Relaxed structures: Fm-3m KI(110) on R-3 MgPdF6(01-12)

3 cells of KI(110) on 4 of MgPdF6(01-12), with [1-10] along [2-1-10]; the film is strained by +0.9% and −2.0% in the plane and +1.3% along its normal. The learned potential PET-MAD placed the film on the substrate, for up to three pairs of terminations. DFT then relaxed up to 6 Å on each side of the interface, with the rest of the substrate held and the rest of the film rigid, and the same atoms of each slab alone.

The interface (144 F, 24 I, 24 K, 24 Mg and 24 Pd atoms), relaxed in r2SCAN+rVV10:
240
Lattice="4.859 0 0 0 21.2345 0 0 0 53.76" pbc="T T F"
F 4.172 2.333 6.522
F 4.172 7.641 6.522
F 4.172 12.95 6.522
F 4.172 18.258 6.522
F 0.878 0.51 7.704
F 1.552 3.158 7.707
F 0.878 5.818 7.704
F 1.552 8.466 7.707
F 0.878 11.127 7.704
F 1.552 13.775 7.707
F 0.878 16.436 7.704
F 1.552 19.084 7.707
Pd 0.008 2.142 8.238
Pd 0.008 7.451 8.238
Pd 0.008 12.759 8.238
Pd 0.008 18.068 8.238
Mg 2.35 4.762 8.456
Mg 2.35 10.07 8.456
Mg 2.35 15.379 8.456
Mg 2.35 20.688 8.456
F 3.323 1.123 8.746
F 3.323 6.431 8.746
F 3.323 11.74 8.746
F 3.323 17.049 8.746
F 4.024 3.791 8.755
F 4.024 9.099 8.755
F 4.024 14.408 8.755
F 4.024 19.716 8.755
F 0.721 1.931 10.057
F 0.721 7.239 10.057
F 0.721 12.548 10.057
F 0.721 17.857 10.057
F 1.63 4.591 10.225
F 1.63 9.9 10.225
F 1.63 15.209 10.225
F 1.63 20.517 10.225
F 3.959 0.046 11.36
F 3.241 2.742 11.384
F 3.959 5.355 11.36
F 3.241 8.05 11.384
F 3.959 10.664 11.36
F 3.241 13.359 11.384
F 3.959 15.972 11.36
F 3.241 18.668 11.384
Mg 0.004 1.725 11.902
Mg 0.004 7.033 11.902
Mg 0.004 12.342 11.902
Mg 0.004 17.651 11.902
Pd 2.421 4.377 11.955
Pd 2.421 9.686 11.955
Pd 2.421 14.995 11.955
Pd 2.421 20.303 11.955
F 1.609 0.714 12.48
F 0.874 3.404 12.494
F 1.609 6.023 12.48
F 0.874 8.713 12.494
F 1.609 11.332 12.48
F 0.874 14.021 12.494
F 1.609 16.64 12.48
F 0.874 19.33 12.494
F 3.165 4.155 13.701
F 3.165 9.463 13.701
F 3.165 14.772 13.701
F 3.165 20.081 13.701
F 4.123 1.514 13.765
F 4.123 6.822 13.765
F 4.123 12.131 13.765
F 4.123 17.44 13.765
F 1.556 2.265 14.971
F 0.82 4.954 14.985
F 1.556 7.573 14.971
F 0.82 10.263 14.985
F 1.556 12.882 14.971
F 0.82 15.572 14.985
F 1.556 18.191 14.971
F 0.82 20.88 14.985
Pd 0 1.292 15.519
Mg 2.429 3.946 15.519
Pd 0 6.6 15.519
Mg 2.429 9.255 15.519
Pd 0 11.909 15.519
Mg 2.429 14.563 15.519
Pd 0 17.218 15.519
Mg 2.429 19.872 15.519
F 3.303 0.319 16.067
F 4.039 2.938 16.053
F 3.303 5.628 16.067
F 4.039 8.247 16.053
F 3.303 10.936 16.067
F 4.039 13.555 16.053
F 3.303 16.245 16.067
F 4.039 18.864 16.053
F 0.736 1.07 17.273
F 1.694 3.737 17.337
F 0.736 6.378 17.273
F 1.694 9.046 17.337
F 0.736 11.687 17.273
F 1.694 14.355 17.337
F 0.736 16.996 17.273
F 1.694 19.663 17.337
F 3.986 4.488 18.543
F 3.986 9.797 18.543
F 3.986 15.106 18.543
F 3.986 20.414 18.543
F 3.25 1.869 18.558
F 3.25 7.178 18.558
F 3.25 12.487 18.558
F 3.25 17.795 18.558
Mg 0 0.861 19.091
Pd 2.429 3.515 19.091
Mg 0 6.17 19.091
Pd 2.429 8.824 19.091
Mg 0 11.479 19.091
Pd 2.429 14.133 19.091
Mg 0 16.787 19.091
Pd 2.429 19.441 19.091
F 0.874 2.543 19.639
F 1.609 5.162 19.625
F 0.874 7.851 19.639
F 1.609 10.47 19.625
F 0.874 13.16 19.639
F 1.609 15.779 19.625
F 0.874 18.469 19.639
F 1.609 21.088 19.625
F 3.165 3.293 20.846
F 3.165 8.602 20.846
F 3.165 13.911 20.846
F 3.165 19.219 20.846
F 4.123 0.653 20.91
F 4.123 5.961 20.91
F 4.123 11.27 20.91
F 4.123 16.578 20.91
F 1.556 1.403 22.116
F 0.82 4.093 22.13
F 1.556 6.712 22.116
F 0.82 9.402 22.13
F 1.556 12.021 22.116
F 0.82 14.71 22.13
F 1.556 17.329 22.116
F 0.82 20.019 22.13
Pd 0.011 5.739 22.64
Pd 0.011 11.049 22.643
Pd 0.001 0.429 22.672
Mg 2.423 3.075 22.709
Mg 2.414 8.393 22.717
Mg 2.426 13.703 22.701
Pd 0.002 16.353 22.67
Mg 2.424 19.006 22.706
F 4.043 2.066 23.231
F 3.338 4.755 23.241
F 4.035 7.362 23.213
F 3.338 10.068 23.238
F 4.048 12.682 23.209
F 3.316 15.382 23.244
F 4.046 17.992 23.224
F 3.312 20.695 23.244
F 0.829 5.523 24.348
F 0.82 10.847 24.354
F 0.716 16.108 24.438
F 0.713 0.225 24.452
F 1.598 8.209 24.482
F 1.716 13.494 24.545
F 1.707 2.869 24.556
F 1.715 18.797 24.553
F 3.112 6.273 25.811
F 3.898 8.86 25.782
F 3.181 11.461 25.776
F 3.934 3.759 25.921
F 3.92 14.146 25.919
F 3.256 16.914 25.858
F 3.923 19.65 25.916
F 3.187 1.093 25.991
Mg 4.826 5.451 26.017
Mg 4.843 10.499 26.017
Mg 4.851 0.101 26.274
Pd 2.305 7.938 26.347
Pd 2.34 13.122 26.342
Mg 4.846 15.842 26.259
Pd 2.319 2.783 26.401
Pd 2.381 18.576 26.361
F 0.721 12.121 26.82
F 1.38 4.43 26.914
F 0.73 6.97 26.914
F 1.464 9.589 26.896
F 1.489 14.749 26.947
F 0.844 17.5 26.898
F 0.771 1.764 26.987
F 1.443 20.179 26.977
F 3.091 7.763 28.089
F 2.886 12.714 28.118
F 3.01 18.385 28.141
F 2.876 2.801 28.22
K 0.31 3.74 29.314
K 0.599 18.54 29.344
K 0.306 12.076 29.44
I 4.505 15.403 29.42
I 4.571 0.421 29.556
I 4.854 8.642 29.905
I 2.545 4.329 31.928
K 2.302 15.139 32.009
K 2.321 0.8 32.057
K 2.446 7.885 32.11
I 2.51 11.606 32.052
I 2.558 18.583 32.125
I 0.019 0.86 34.559
K 0.019 4.399 34.559
I 0.019 7.938 34.559
K 0.019 11.477 34.559
I 0.019 15.016 34.559
K 0.019 18.555 34.559
K 2.448 0.86 37.071
I 2.448 4.399 37.071
K 2.448 7.938 37.071
I 2.448 11.477 37.071
K 2.448 15.016 37.071
I 2.448 18.555 37.071
I 0.019 0.86 39.582
K 0.019 4.399 39.582
I 0.019 7.938 39.582
K 0.019 11.477 39.582
I 0.019 15.016 39.582
K 0.019 18.555 39.582
K 2.448 0.86 42.093
I 2.448 4.399 42.093
K 2.448 7.938 42.093
I 2.448 11.477 42.093
K 2.448 15.016 42.093
I 2.448 18.555 42.093
I 0.017 0.861 44.599
K 0.024 4.4 44.641
I 0.017 7.939 44.599
K 0.024 11.479 44.641
I 0.017 15.018 44.599
K 0.024 18.557 44.641
K 2.446 0.857 46.988
K 2.446 7.935 46.988
K 2.446 15.013 46.988
I 2.455 4.398 47.096
I 2.455 11.476 47.096
I 2.455 18.555 47.096

The strained slab of Fm-3m KI(110) alone (24 I and 24 K atoms), relaxed in r2SCAN+rVV10:
48
Lattice="4.859 0 0 0 21.2345 0 0 0 30.72" pbc="T T F"
I 4.846 0.887 6.591
I 4.846 7.965 6.591
I 4.846 15.043 6.591
K 4.841 4.423 6.698
K 4.841 11.501 6.698
K 4.841 18.579 6.698
K 2.414 0.886 9.045
K 2.414 7.964 9.045
K 2.414 15.043 9.045
I 2.41 4.427 9.087
I 2.41 11.505 9.087
I 2.41 18.583 9.087
I 4.841 0.888 11.592
K 4.841 4.427 11.592
I 4.841 7.966 11.592
K 4.841 11.505 11.592
I 4.841 15.044 11.592
K 4.841 18.583 11.592
K 2.412 0.888 14.104
I 2.412 4.427 14.104
K 2.412 7.966 14.104
I 2.412 11.505 14.104
K 2.412 15.044 14.104
I 2.412 18.583 14.104
I 4.841 0.888 16.615
K 4.841 4.427 16.615
I 4.841 7.966 16.615
K 4.841 11.505 16.615
I 4.841 15.044 16.615
K 4.841 18.583 16.615
K 2.412 0.888 19.126
I 2.412 4.427 19.126
K 2.412 7.966 19.126
I 2.412 11.505 19.126
K 2.412 15.044 19.126
I 2.412 18.583 19.126
I 4.84 0.889 21.632
I 4.84 7.968 21.632
I 4.84 15.046 21.632
K 4.846 4.429 21.674
K 4.846 11.507 21.674
K 4.846 18.585 21.674
K 2.41 0.885 24.021
K 2.41 7.963 24.021
K 2.41 15.041 24.021
I 2.419 4.426 24.129
I 2.419 11.505 24.129
I 2.419 18.583 24.129
